Relaxed structures from a DFT study of the reaction NH2* + H* → NH3(g) (recombinative desorption) at two neighbouring top atoms (B-NH2 and Ga-H) on otherwise H-covered GaN(0001)

They can include metastable forms and reference structures, such as a clean host or a free molecule. Learned potentials proposed many of the starting structures, and made any amorphous part.

A slab (B4F9Ga47H19N49), relaxed in r2SCAN+rVV10 with the first 45 atoms held:
128
Lattice="11.0051 0 0 -5.5026 9.5307 0 0 0 25" pbc="T T F"
F 3.091 1.156 6
F 8.459 2.099 6
F -0.544 3.099 6
F -2.412 4.332 6
F 2.956 5.276 6
F 4.958 6.276 6
F 3.091 7.509 6
F -2.546 8.453 6
F -0.544 9.453 6
B 3.668 0 6.457
B -1.834 3.177 6.457
B 3.668 6.354 6.457
H 9.171 0 6.987
H 0.917 1.588 6.987
H 6.42 1.588 6.987
H 3.668 3.177 6.987
H 0.917 4.765 6.987
H 6.42 4.765 6.987
H -1.834 6.354 6.987
H -4.585 7.942 6.987
H 0.917 7.942 6.987
N 3.668 0 7.997
N 9.171 0 7.997
N 0.917 1.588 7.997
N 6.42 1.588 7.997
N -1.834 3.177 7.997
N 3.668 3.177 7.997
N 0.917 4.765 7.997
N 6.42 4.765 7.997
N -1.834 6.354 7.997
N 3.668 6.354 7.997
N -4.585 7.942 7.997
N 0.917 7.942 7.997
Ga 1.834 0 8.635
Ga 7.337 0 8.635
Ga -0.917 1.588 8.635
Ga 4.586 1.588 8.635
Ga 1.834 3.177 8.635
Ga 7.337 3.177 8.635
Ga -0.917 4.765 8.635
Ga 4.585 4.765 8.635
Ga -3.668 6.354 8.635
Ga 1.834 6.354 8.635
Ga -0.917 7.942 8.635
Ga 4.585 7.942 8.635
N 1.829 0 10.581
N 7.338 0 10.569
N -0.916 1.585 10.583
N 4.592 1.587 10.571
N 1.829 3.177 10.557
N 7.333 3.177 10.581
N -0.916 4.769 10.583
N 4.592 4.767 10.572
N -3.667 6.353 10.569
N 1.829 6.353 10.582
N -0.915 7.938 10.582
N 4.586 7.947 10.582
Ga 3.669 0.001 11.223
Ga 9.171 0 11.235
Ga 0.918 1.592 11.228
Ga 6.42 1.588 11.229
Ga -1.835 3.177 11.23
Ga 3.668 3.177 11.188
Ga 0.918 4.762 11.228
Ga 6.421 4.765 11.229
Ga -1.834 6.354 11.235
Ga 3.669 6.353 11.224
Ga 0.917 7.944 11.229
Ga 6.419 7.94 11.228
N 3.663 3.177 13.097
N 3.668 0.009 13.188
N 9.167 0 13.177
N 0.926 1.602 13.165
N 6.416 1.587 13.168
N 9.168 3.177 13.198
N 0.926 4.752 13.165
N 6.417 4.767 13.168
N 3.668 6.345 13.19
N -1.838 6.355 13.176
N 6.42 7.934 13.165
N 0.918 7.951 13.165
Ga -0.895 1.569 13.814
Ga 4.583 1.641 13.787
Ga 1.873 3.177 13.847
Ga 7.308 3.177 13.819
Ga 4.583 4.712 13.786
Ga -0.895 4.785 13.815
Ga 1.803 6.355 13.802
Ga -0.907 7.931 13.815
Ga 4.596 7.954 13.815
Ga -3.699 9.53 13.801
Ga 7.331 0.006 13.862
Ga 7.332 6.349 13.861
N 4.476 1.801 15.746
N 4.478 4.556 15.746
N 7.309 0.036 15.77
N -0.858 1.582 15.777
N 2.088 3.178 15.755
N 7.316 3.178 15.786
N -0.858 4.773 15.775
N 7.31 6.32 15.769
N 1.804 6.358 15.759
N 4.582 7.906 15.775
N -0.921 7.98 15.776
N -3.697 9.526 15.756
Ga 3.664 0.091 16.023
Ga 3.662 6.266 16.021
Ga -1.824 3.178 16.058
B 3.67 3.189 16.284
Ga 9.144 -0.001 16.514
Ga 1.021 1.646 16.499
Ga 6.352 1.619 16.531
Ga 1.021 4.708 16.505
Ga 6.358 4.738 16.525
Ga -1.86 6.356 16.513
Ga 6.431 7.91 16.521
Ga 0.928 7.977 16.522
N 3.831 3.188 17.756
H 0.987 1.637 18.049
H 9.188 0 18.061
H 6.369 1.521 18.071
H 0.971 4.714 18.053
H 6.352 4.836 18.067
H -1.82 6.354 18.06
H 0.924 7.918 18.069
H -4.578 7.969 18.068
H 3.412 2.424 18.271
H 3.619 4.041 18.254
